Relaxed point defects in Cu2MoO4 (Fddd)

Each is one defect in a periodic cell, named by the atoms that it adds and removes. Nearby atoms may have rearranged, and its site needn't be the most stable one. Unless it was free, the lattice is the bulk crystal's, which may come from another functional.

One interstitial Na atom (Cu20Mo10NaO40, charge -1), loosely relaxed in r2SCAN:
71
Lattice="0 0 9.9495 -8.9169 -4.63 4.9747 4.4584 -9.26 4.9747" pbc="T T T"
O -2.362 -2.303 2.093
Cu -1.258 -0.785 2.342
Cu 1.184 -3.771 2.523
O -0.221 -6.901 4.724
O -2.058 -4.834 4.837
Cu -3.326 -3.561 4.888
Cu -5.404 -5.756 5.017
Cu -1.185 -1.087 5.01
O -6.689 -4.478 5.122
O 0.068 -2.437 5.084
Cu 2.737 -8.306 5.606
Mo 1.162 -3.4 6.106
Mo -3.219 -8.076 6.302
O 0.285 -4.46 7.215
O -2.213 -7.048 7.329
Cu -1.028 -5.687 7.364
O -1.898 -2.502 7.385
O -0.03 -0.301 7.389
O -4.2 -9.016 7.468
O -8.494 -4.517 7.502
Cu -3.129 -3.855 7.491
Cu 1.435 -8.351 7.588
O -6.499 -7.063 7.57
O -4.599 -4.941 7.6
O -0.2 -9.298 7.825
O 2.237 -6.8 8.347
Mo -1.015 -1.367 8.432
Mo -5.549 -6.024 8.648
Mo -1.134 -10.493 8.72
O -0.013 -2.203 9.647
O -0.042 -11.476 9.7
O -4.496 -6.937 9.736
O -6.614 -5.125 9.742
O -2.178 -9.702 9.948
Cu -3.429 -8.389 9.883
O -2.507 -4.267 9.891
Cu 1.36 -3.365 9.914
O -6.752 -9.014 9.98
Cu -1.183 -5.544 9.98
Cu -5.563 -10.395 10.236
O 1.96 -9.083 10.231
O -0.002 -6.925 10.198
O -4.481 -11.9 10.355
Mo -3.45 -3.315 11.095
Mo 1.041 -7.924 11.225
Mo -3.152 -12.759 11.272
O -2.222 -11.598 12.22
Cu -1.33 -10.025 12.166
O -6.748 -7.035 12.152
O 2.167 -6.934 12.158
O -4.293 -4.379 12.249
Cu -5.587 -5.652 12.326
O -4.757 -9.571 12.411
O 0.003 -8.804 12.381
Cu -3.468 -8.268 12.471
O -0.195 -4.955 12.509
O -2.327 -6.871 12.666
Mo -1.197 -5.906 13.653
Mo -5.423 -10.374 13.888
O 2.239 -9.646 14.245
Cu -3.503 -13.123 14.623
O -4.166 -11.37 14.765
Na 0.058 -9.17 14.823
O -6.171 -9.185 14.998
O -4.172 -7.08 15.137
O -0.205 -11.568 15.223
Cu -2.146 -11.212 15.317
O -2.25 -9.182 15.266
Cu -3.191 -12.916 17.306
Cu -5.58 -10.213 17.448
O -2.105 -11.451 17.481

One interstitial Na atom (Cu20Mo10NaO40, atomic moments summing to 0.8 μB), loosely relaxed in r2SCAN:
71
Lattice="0 0 9.9495 -8.9169 -4.63 4.9747 4.4584 -9.26 4.9747" pbc="T T T"
O -2.359 -2.293 2.112
Cu -1.127 -0.927 2.397
Cu 1.255 -3.73 2.536
O -0.104 -6.904 4.734
O -1.997 -4.863 4.93
Cu -3.328 -3.643 4.868
Cu -5.493 -5.758 5.017
Cu -1.193 -1.01 5.046
O -6.779 -4.471 5.111
O 0.036 -2.366 5.167
Cu 2.83 -8.383 5.604
Mo 1.138 -3.338 6.163
Mo -3.272 -8.071 6.264
O 0.259 -4.432 7.24
O -2.235 -7.042 7.261
Cu -1.091 -5.64 7.33
O -4.219 -9.023 7.442
O -1.969 -2.423 7.413
Cu -3.17 -3.796 7.483
O -0.104 -9.452 7.635
O -6.441 -7.024 7.561
O -4.618 -4.889 7.634
O -8.479 -4.529 7.558
O -0.184 -0.219 7.552
Cu 1.479 -8.471 7.728
O 2.411 -6.895 7.959
Mo -1.103 -1.374 8.548
Mo -1.092 -10.53 8.641
Mo -5.514 -6.01 8.681
O -0.06 -11.576 9.606
O -0.039 -2.28 9.64
O -4.425 -6.926 9.732
O -6.592 -5.163 9.811
O -2.029 -9.624 9.871
Cu -3.307 -8.335 9.87
O -2.517 -4.235 9.9
Cu 1.242 -3.552 9.88
O -6.741 -8.906 10.026
Cu -1.164 -5.482 9.971
O 1.945 -8.987 10.102
Cu -5.534 -10.28 10.17
O 0.038 -6.842 10.204
O -4.569 -11.843 10.407
Mo -3.462 -3.296 11.104
Mo 1.047 -7.894 11.209
Mo -3.203 -12.749 11.276
Cu -1.326 -10.019 12.111
O -2.246 -11.575 12.164
O -6.803 -6.976 12.239
O 2.182 -6.97 12.19
O 0.039 -8.836 12.338
Cu -5.606 -5.614 12.34
O -4.279 -4.374 12.257
O -4.617 -9.498 12.462
Cu -3.341 -8.204 12.48
O -0.126 -4.892 12.579
O -2.212 -6.811 12.681
Mo -1.1 -5.877 13.708
Mo -5.396 -10.443 13.765
O 2.126 -9.776 14.505
Cu -3.503 -13.18 14.655
O -4.184 -11.422 14.71
Na -0.037 -9.183 14.839
O -6.317 -9.409 14.886
O -4.277 -7.104 15.115
O -2.322 -9.185 15.214
O -0.259 -11.597 15.25
Cu -2.19 -11.22 15.292
Cu -3.306 -12.888 17.351
Cu -5.574 -10.235 17.428
O -2.165 -11.463 17.488

One interstitial Na atom (Cu48Mo24NaO96, charge +1), relaxed in r2SCAN:
169
Lattice="0 -9.26 9.9495 -13.3753 4.63 0 0 -13.8899 -4.9747" pbc="T T T"
Cu -10.023 -10.362 -4.893
Mo -12.249 -8.077 -3.762
O -13.213 -9.071 -2.651
O -11.222 -7.09 -2.712
O -2.335 -7.078 -2.657
O -6.772 -11.729 -2.628
O -4.314 -9.073 -2.62
Cu -10.004 -5.764 -2.572
O -8.755 -4.455 -2.604
Cu -1.084 -15.008 -2.548
Cu -5.555 -10.389 -2.521
O -4.59 -14.095 -2.355
Cu -3.343 -12.777 -2.385
O -9.032 -9.431 -2.363
O -0.132 -9.446 -2.367
Cu -7.789 -8.118 -2.426
Cu -12.267 -3.497 -2.445
O -11.013 -11.428 -2.334
O -2.131 -11.433 -2.311
O -6.559 -6.797 -2.317
Mo -5.577 -15.081 -1.256
Mo -10.01 -10.429 -1.266
Mo -1.109 -10.435 -1.262
Mo -5.546 -5.808 -1.25
Mo -9.997 -1.236 -1.242
O -4.578 -16.084 -0.182
O -6.545 -14.069 -0.169
O -9 -11.413 -0.191
O -0.102 -11.443 -0.212
O -10.99 -9.43 -0.176
O -2.066 -9.43 -0.152
O -4.552 -6.807 -0.177
O -6.527 -4.809 -0.157
O -0.09 -2.187 -0.196
O -10.919 -0.118 -0.219
Cu -7.794 -12.759 -0.083
Cu -12.257 -8.141 -0.128
Cu -3.315 -8.123 -0.063
Cu -7.862 -3.59 -0.057
O -9.103 -2.27 -0.106
O -2.06 -0.189 -0.148
Cu -12.199 1.154 -0.096
Cu -9.916 -14.902 0.005
Cu -10.073 -5.797 0.026
Cu -5.511 -1.062 0.039
Cu -1.052 -14.972 0.077
O -11.226 -13.658 0.13
Cu -5.541 -10.376 0.072
O -6.787 -9.063 0.136
O -8.807 -7.094 0.142
Cu -1.124 -5.758 0.065
O -11.337 -4.498 0.128
O -13.239 -2.424 0.142
O -6.802 0.22 0.12
O -2.325 -13.689 0.155
O -13.223 -11.687 0.18
O -4.339 -11.728 0.152
O -2.38 -4.46 0.179
O -4.304 -2.403 0.169
O -8.783 2.225 0.229
Mo -12.215 -12.686 1.237
Mo -3.326 -12.701 1.235
Mo -7.774 -8.056 1.207
Mo -12.266 -3.446 1.215
Mo -3.332 -3.42 1.25
Mo -7.786 1.199 1.263
O -6.787 -7.024 2.248
O -13.187 -13.712 2.311
O -4.289 -13.714 2.33
O -11.217 -11.694 2.318
O -2.353 -11.67 2.299
O -13.27 -4.386 2.343
O -11.213 -2.484 2.261
O -2.296 -2.459 2.319
O -8.761 0.171 2.325
Cu -1.061 -19.65 2.425
O -6.849 -16.272 2.357
Cu -9.989 -10.372 2.425
Cu -1.163 -10.311 2.398
O -8.733 -9.058 2.35
Cu -5.594 -5.677 2.385
O -4.343 -4.373 2.361
Cu -10.004 -1.145 2.368
Cu -3.335 -17.456 2.539
Cu -5.605 -14.952 2.454
Cu -7.746 -12.811 2.527
Cu -12.343 -8.129 2.462
O -11.144 -6.768 2.465
Cu -7.831 -3.515 2.54
Cu -12.195 1.095 2.535
O -4.593 -18.762 2.636
O -10.997 -16.093 2.612
O -9.043 -14.072 2.634
O -0.17 -14.098 2.628
O -6.497 -11.496 2.584
Cu -3.326 -8.123 2.561
O -2.121 -6.769 2.65
O -0.05 -4.861 2.629
O -2.131 -16.113 2.651
O -4.619 -9.387 2.689
O -9.071 -4.836 2.653
O -6.605 -2.183 2.671
Mo -10.132 -5.877 3.614
Mo -10.025 -15.088 3.707
Mo -1.138 -15.107 3.721
Mo -5.576 -10.479 3.711
Mo -1.077 -5.814 3.716
Mo -5.487 -19.742 3.819
Cu -8.255 -8.647 4.486
O -9.17 -7.022 4.591
O -6.545 -18.729 4.812
O -9.024 -16.094 4.77
O -0.116 -16.09 4.784
O -11.031 -14.112 4.792
O -2.124 -14.114 4.811
O -4.559 -11.437 4.807
O -6.684 -9.575 4.761
O -0.124 -6.847 4.798
O -11.08 -4.917 4.767
O -2.025 -4.761 4.792
O -4.439 -20.618 4.945
Cu -7.797 -17.42 4.918
Cu -12.289 -12.81 4.886
Cu -3.368 -12.8 4.898
Cu -12.38 -3.647 4.865
Cu -3.309 -3.485 4.872
Cu -3.247 -21.983 4.973
Cu -1.103 -19.63 5.046
Cu -1.06 -10.35 5.013
Cu -5.195 -5.423 5.006
O -11.292 -18.336 5.067
O -2.355 -18.328 5.135
O -13.267 -16.34 5.137
Cu -5.584 -15.043 5.055
O -6.86 -13.762 5.097
Cu -10.074 -10.446 5.088
O -2.301 -9.031 5.106
O -13.29 -7.123 5.106
O -8.731 -2.383 5.062
O -4.355 -16.362 5.154
O -8.84 -11.771 5.163
O -11.287 -9.104 5.188
O -4.223 -6.968 5.159
O -6.741 -4.439 5.233
Mo -3.339 -17.338 6.23
Mo -7.793 -12.743 6.211
Mo -12.29 -8.068 6.224
Mo -3.277 -8.043 6.206
Na -7.757 -6.411 6.172
Mo -7.787 -3.355 6.196
O -8.817 -4.467 7.146
O -6.721 -11.774 7.236
O -4.299 -9.078 7.223
Cu -5.498 -10.438 7.314
O -13.266 -9.048 7.332
O -2.282 -7.101 7.334
O -11.322 -7.008 7.267
Cu -1.127 -14.998 7.404
Cu -10.341 -5.47 7.412
Cu -3.315 -12.773 7.514
Cu -12.239 -3.517 7.503
O -4.559 -14.083 7.602
O -11.043 -11.424 7.614
O -2.114 -11.427 7.635
O -0.125 -9.441 7.592
O -8.869 -9.622 7.654
O -6.438 -7.016 7.833
Cu -7.326 -8.655 7.935
Mo -1.094 -10.443 8.696
